Relaxed surfaces of Ni6Zn3Ga2Ir (P1)

Miller indices refer to the conventional cell with roughly a = 5.0 Å, b = 5.3 Å, c = 6.3 Å, alpha = 90.0°, beta = 84.3°, gamma = 122.0°. A slab's termination, or an adsorbate's site, needn't be the most stable one. Unless it was free, the lattice is the bulk crystal's, which may come from another functional.

A (001) slab (4 Ga, 2 Ir, 12 Ni and 6 Zn atoms), relaxed in RPBE with the first 8 atoms held:
24
Lattice="5.1312 0 0 -2.166 4.67 0 0 0 24.9693" pbc="T T F"
Ga -0.828 3.778 11.319
Ni 0.274 1.434 11.426
Zn 2.877 1.481 11.375
Ni 1.743 3.834 11.457
Ir 1.954 0.327 13.512
Ni 3.465 2.706 13.524
Ga 4.521 0.358 13.642
Zn 0.886 2.678 13.563
Zn 0.09 3.224 7
Ga 3.725 0.879 7.126
Ir 1.156 0.877 7.32
Ni 2.668 3.226 7.3
Ni 2.556 0.023 9.331
Ni -1.061 2.313 9.295
Zn 1.472 2.42 9.368
Ni 2.93 4.651 9.361
Ni -0.291 1.805 15.683
Zn 2.303 1.833 15.656
Ni -1.398 4.123 15.675
Ni 1.16 4.146 15.708
Ni 1.072 0.925 17.646
Ni 2.538 3.259 17.677
Ga -0.036 3.266 17.778
Zn 3.648 0.919 17.885

A (001) slab with C added as an adsorbate (1 C, 4 Ga, 2 Ir, 12 Ni and 6 Zn atoms), relaxed in RPBE with the first 16 atoms held:
25
Lattice="5.1312 0 0 -2.166 4.67 0 0 0 24.9693" pbc="T T F"
Zn 3.648 0.919 5.835
Ga -0.036 3.266 5.941
Ni 2.538 3.259 6.042
Ni 1.072 0.925 6.073
Ni -0.291 1.805 8.037
Ni -1.398 4.123 8.044
Ni 1.16 4.146 8.011
Zn 2.303 1.833 8.063
Ga 4.521 0.358 10.077
Ir 1.954 0.327 10.207
Zn 0.886 2.678 10.156
Ni 3.465 2.706 10.195
Ni 0.274 1.434 12.293
Zn 2.877 1.481 12.344
Ni 1.743 3.834 12.262
Ga -0.828 3.778 12.4
Ni -1.027 2.331 14.416
Zn 1.505 2.375 14.374
Ni 2.954 4.639 14.352
Ni 0.396 4.651 14.401
Ga 3.866 0.776 16.37
Ni 2.785 3.194 16.546
Ir 1.265 0.787 16.57
Zn 0.125 3.156 16.762
C 1.948 2.078 17.667

A (001) slab with C added as an adsorbate (1 C, 4 Ga, 2 Ir, 12 Ni and 6 Zn atoms), relaxed in RPBE with the first 16 atoms held:
25
Lattice="5.1312 0 0 -2.166 4.67 0 0 0 24.9693" pbc="T T F"
Zn 3.648 0.919 5.835
Ga -0.036 3.266 5.941
Ni 2.538 3.259 6.042
Ni 1.072 0.925 6.073
Ni -0.291 1.805 8.037
Ni -1.398 4.123 8.044
Ni 1.16 4.146 8.011
Zn 2.303 1.833 8.063
Ga 4.521 0.358 10.077
Ir 1.954 0.327 10.207
Zn 0.886 2.678 10.156
Ni 3.465 2.706 10.195
Ni 0.274 1.434 12.293
Zn 2.877 1.481 12.344
Ni 1.743 3.834 12.262
Ga -0.828 3.778 12.4
Ni -1.037 2.337 14.4
Zn 1.511 2.387 14.382
Ni 0.378 4.636 14.38
Ni 2.955 4.649 14.366
Ga 3.802 0.792 16.347
Ir 1.263 0.66 16.596
Ni 2.812 3.061 16.604
Zn 0.313 3 16.889
C -1.417 4.082 17.817
